Relaxed surfaces of NaCuNi17Sn5In36 (P1)

Miller indices refer to the conventional cell with roughly a = 12.9 Å, b = 13.0 Å, c = 8.0 Å, alpha = 89.5°, beta = 90.0°, gamma = 119.8°. A slab's termination, or an adsorbate's site, needn't be the most stable one. Unless it was free, the lattice is the bulk crystal's, which may come from another functional.

A (010) slab (1 Cu, 36 In, 1 Na, 17 Ni and 5 Sn atoms), relaxed in RPBE with the first 40 atoms held:
60
Lattice="8.1733 0 0 -0.0034 13.2682 0 0 0 25.4944" pbc="T T F"
Na 4.32 9.936 5.999
In 4.252 3.567 6.168
In 2.608 6.734 6.335
In 5.648 6.706 6.269
In 7.626 8.892 6.93
In 7.545 4.48 7.141
In 1.272 1.684 7.217
In 1.337 11.617 7.25
In 4.528 13.259 7.508
Ni 2.004 4.372 7.638
Ni 7.402 13.238 7.61
Ni 1.975 8.994 7.74
Ni 3.533 2.363 8.637
In 6.319 2.213 8.708
Sn 0.794 6.705 8.741
Ni 3.495 10.954 8.758
In 6.295 11.018 8.759
Ni 6.313 6.633 9
In 4.236 8.372 9.008
In 4.175 5.009 9.09
In 2.856 0.032 10.121
In 1.458 3.325 10.057
In 1.397 9.967 10.134
Sn 8.11 13.257 10.064
In 6.886 4.977 10.998
In 6.846 8.331 11.012
Ni 4.725 6.677 11.12
In 4.652 2.15 11.282
Ni 7.465 2.312 11.357
In 1.91 6.651 11.436
In 4.588 11.165 11.381
Ni 7.41 10.969 11.455
Ni 0.88 4.288 12.51
In 6.347 0.027 12.594
In 3.697 4.526 12.618
Ni 0.812 9.002 12.583
In 3.601 8.792 12.696
Ni 3.557 0.054 12.868
In 1.462 1.703 12.957
In 1.363 11.653 13.011
In 6.858 3.307 13.759
In 0.182 6.604 13.818
In 6.732 9.905 13.806
In 5.395 6.671 13.888
Ni 2.073 0.058 14.928
In 4.076 1.791 15.059
In 1.978 4.365 15.238
In 3.892 11.485 15.175
Ni 4.801 4.406 15.257
In 1.878 8.861 15.326
Ni 4.704 8.912 15.291
Sn 0.596 1.727 16.132
Ni 6.351 2.532 16.18
In 0.58 11.584 16.182
Ni 0.88 6.555 16.344
Cu 6.182 10.731 16.346
Sn 3.713 6.632 16.502
Sn 7.03 4.948 16.642
In 6.994 8.202 16.686
In 6.091 0.055 16.768

A (010) slab with O added as an adsorbate (1 Cu, 36 In, 1 Na, 17 Ni, 1 O and 5 Sn atoms), relaxed in RPBE with the first 40 atoms held:
61
Lattice="8.1733 0 0 -0.0034 13.2682 0 0 0 25.4944" pbc="T T F"
In 6.089 0.058 6.207
Sn 7.037 4.961 6.318
In 7.006 8.208 6.315
Sn 3.738 6.642 6.526
Ni 0.897 6.561 6.643
Cu 6.187 10.737 6.649
Sn 0.604 1.727 6.839
Ni 6.356 2.538 6.776
In 0.584 11.594 6.811
In 1.988 4.36 7.739
Ni 4.817 4.424 7.735
In 1.885 8.874 7.661
Ni 4.715 8.916 7.712
In 3.901 11.492 7.826
In 4.093 1.8 7.939
Ni 2.079 0.066 8.066
In 6.897 3.33 9.17
In 0.21 6.603 9.164
In 5.432 6.692 9.154
In 6.739 9.916 9.189
In 1.462 1.703 10.037
In 1.363 11.653 9.983
Ni 3.557 0.054 10.126
In 3.601 8.792 10.298
In 6.347 0.027 10.401
In 3.697 4.526 10.377
Ni 0.812 9.002 10.411
Ni 0.88 4.288 10.485
Ni 7.41 10.969 11.539
Ni 7.465 2.312 11.638
In 1.91 6.651 11.558
In 4.588 11.165 11.613
In 4.652 2.15 11.713
Ni 4.725 6.677 11.874
In 6.886 4.977 11.996
In 6.846 8.331 11.982
In 2.856 0.032 12.873
In 1.458 3.325 12.938
In 1.397 9.967 12.86
Sn 8.11 13.257 12.931
In 4.205 5.004 13.937
Ni 6.331 6.639 13.991
In 4.237 8.345 13.98
In 6.38 2.266 14.247
Ni 3.562 10.95 14.184
In 6.336 11 14.188
Ni 3.603 2.364 14.295
Sn 0.807 6.684 14.285
Ni 2.011 8.962 15.277
In 4.605 0.008 15.392
Ni 2.048 4.383 15.387
Ni 7.363 13.251 15.404
In 1.614 1.834 15.957
In 7.624 4.429 15.967
In 7.673 8.948 16.04
In 1.703 11.48 15.958
O 0.672 13.265 16.598
In 2.726 6.716 16.65
In 5.787 6.723 16.708
In 4.443 3.585 16.929
Na 4.509 9.848 16.986

A (010) slab (1 Cu, 36 In, 1 Na, 17 Ni and 5 Sn atoms), relaxed in RPBE with the first 40 atoms held:
60
Lattice="8.1733 0 0 -0.0034 13.2682 0 0 0 25.4944" pbc="T T F"
In 6.089 0.058 6.207
Sn 7.037 4.961 6.318
In 7.006 8.208 6.315
Sn 3.738 6.642 6.526
Ni 0.897 6.561 6.643
Cu 6.187 10.737 6.649
Sn 0.604 1.727 6.839
Ni 6.356 2.538 6.776
In 0.584 11.594 6.811
In 1.988 4.36 7.739
Ni 4.817 4.424 7.735
In 1.885 8.874 7.661
Ni 4.715 8.916 7.712
In 3.901 11.492 7.826
In 4.093 1.8 7.939
Ni 2.079 0.066 8.066
In 6.897 3.33 9.17
In 0.21 6.603 9.164
In 5.432 6.692 9.154
In 6.739 9.916 9.189
In 1.462 1.703 10.037
In 1.363 11.653 9.983
Ni 3.557 0.054 10.126
In 3.601 8.792 10.298
In 6.347 0.027 10.401
In 3.697 4.526 10.377
Ni 0.812 9.002 10.411
Ni 0.88 4.288 10.485
Ni 7.41 10.969 11.539
Ni 7.465 2.312 11.638
In 1.91 6.651 11.558
In 4.588 11.165 11.613
In 4.652 2.15 11.713
Ni 4.725 6.677 11.874
In 6.886 4.977 11.996
In 6.846 8.331 11.982
In 2.856 0.032 12.873
In 1.458 3.325 12.938
In 1.397 9.967 12.86
Sn 8.11 13.257 12.931
In 4.181 5.005 13.905
Ni 6.314 6.636 14.004
In 4.236 8.376 13.983
Ni 3.498 10.957 14.236
In 6.299 11.026 14.233
In 6.322 2.216 14.284
Sn 0.794 6.7 14.256
Ni 3.531 2.362 14.357
Ni 1.977 8.999 15.256
Ni 2.004 4.373 15.359
Ni 7.404 13.242 15.386
In 4.529 13.261 15.481
In 1.343 11.624 15.748
In 1.269 1.688 15.783
In 7.546 4.476 15.862
In 7.631 8.898 16.049
In 2.646 6.741 16.627
In 4.249 3.571 16.823
In 5.688 6.713 16.754
Na 4.318 9.947 16.989

A (010) slab with CO added as an adsorbate (1 C, 1 Cu, 36 In, 1 Na, 17 Ni, 1 O and 5 Sn atoms), relaxed in RPBE with the first 40 atoms held:
62
Lattice="8.1733 0 0 -0.0034 13.2682 0 0 0 25.4944" pbc="T T F"
In 6.089 0.058 6.207
Sn 7.037 4.961 6.318
In 7.006 8.208 6.315
Sn 3.738 6.642 6.526
Ni 0.897 6.561 6.643
Cu 6.187 10.737 6.649
Sn 0.604 1.727 6.839
Ni 6.356 2.538 6.776
In 0.584 11.594 6.811
In 1.988 4.36 7.739
Ni 4.817 4.424 7.735
In 1.885 8.874 7.661
Ni 4.715 8.916 7.712
In 3.901 11.492 7.826
In 4.093 1.8 7.939
Ni 2.079 0.066 8.066
In 6.897 3.33 9.17
In 0.21 6.603 9.164
In 5.432 6.692 9.154
In 6.739 9.916 9.189
In 1.462 1.703 10.037
In 1.363 11.653 9.983
Ni 3.557 0.054 10.126
In 3.601 8.792 10.298
In 6.347 0.027 10.401
In 3.697 4.526 10.377
Ni 0.812 9.002 10.411
Ni 0.88 4.288 10.485
Ni 7.41 10.969 11.539
Ni 7.465 2.312 11.638
In 1.91 6.651 11.558
In 4.588 11.165 11.613
In 4.652 2.15 11.713
Ni 4.725 6.677 11.874
In 6.886 4.977 11.996
In 6.846 8.331 11.982
In 2.856 0.032 12.873
In 1.458 3.325 12.938
In 1.397 9.967 12.86
Sn 8.11 13.257 12.931
In 4.182 5.009 13.898
Ni 6.318 6.636 14.005
In 4.236 8.371 13.98
Ni 3.527 10.958 14.242
In 6.315 11.023 14.211
In 6.351 2.219 14.275
Sn 0.799 6.682 14.252
Ni 3.561 2.364 14.362
Ni 1.979 8.983 15.251
In 4.497 0.001 15.414
Ni 2.005 4.389 15.354
Ni 7.417 13.237 15.597
In 1.36 11.585 15.71
In 1.288 1.734 15.753
In 7.546 4.476 15.871
In 7.61 8.878 15.983
In 2.64 6.741 16.636
In 5.68 6.7 16.745
In 4.26 3.605 16.814
Na 4.322 9.918 17.006
C 7.015 13.11 17.318
O 6.8 12.991 18.462

A (010) slab with CO added as an adsorbate (1 C, 1 Cu, 36 In, 1 Na, 17 Ni, 1 O and 5 Sn atoms), relaxed in RPBE with the first 40 atoms held:
62
Lattice="8.1733 0 0 -0.0034 13.2682 0 0 0 25.4944" pbc="T T F"
Na 4.32 9.936 5.999
In 4.252 3.567 6.168
In 2.608 6.734 6.335
In 5.648 6.706 6.269
In 7.626 8.892 6.93
In 7.545 4.48 7.141
In 1.272 1.684 7.217
In 1.337 11.617 7.25
In 4.528 13.259 7.508
Ni 2.004 4.372 7.638
Ni 7.402 13.238 7.61
Ni 1.975 8.994 7.74
Ni 3.533 2.363 8.637
In 6.319 2.213 8.708
Sn 0.794 6.705 8.741
Ni 3.495 10.954 8.758
In 6.295 11.018 8.759
Ni 6.313 6.633 9
In 4.236 8.372 9.008
In 4.175 5.009 9.09
In 2.856 0.032 10.121
In 1.458 3.325 10.057
In 1.397 9.967 10.134
Sn 8.11 13.257 10.064
In 6.886 4.977 10.998
In 6.846 8.331 11.012
Ni 4.725 6.677 11.12
In 4.652 2.15 11.282
Ni 7.465 2.312 11.357
In 1.91 6.651 11.436
In 4.588 11.165 11.381
Ni 7.41 10.969 11.455
Ni 0.88 4.288 12.51
In 6.347 0.027 12.594
In 3.697 4.526 12.618
Ni 0.812 9.002 12.583
In 3.601 8.792 12.696
Ni 3.557 0.054 12.868
In 1.462 1.703 12.957
In 1.363 11.653 13.011
In 6.884 3.275 13.804
In 0.183 6.617 13.807
In 6.742 9.862 13.777
In 5.396 6.703 13.868
Ni 2.074 0.082 14.944
In 4.059 1.851 15.049
In 2.045 4.491 15.236
Ni 4.811 4.451 15.198
In 3.907 11.512 15.193
In 1.944 8.843 15.323
Ni 4.737 8.943 15.284
In 6.6 0.049 15.627
Sn 0.79 1.928 16.203
Ni 0.91 6.618 16.34
Cu 6.252 10.78 16.28
In 0.765 11.481 16.333
Ni 6.351 2.578 16.357
Sn 7.014 5.098 16.541
Sn 3.808 6.685 16.551
In 7.053 8.299 16.723
C 5.779 2.32 18.015
O 5.418 2.145 19.106
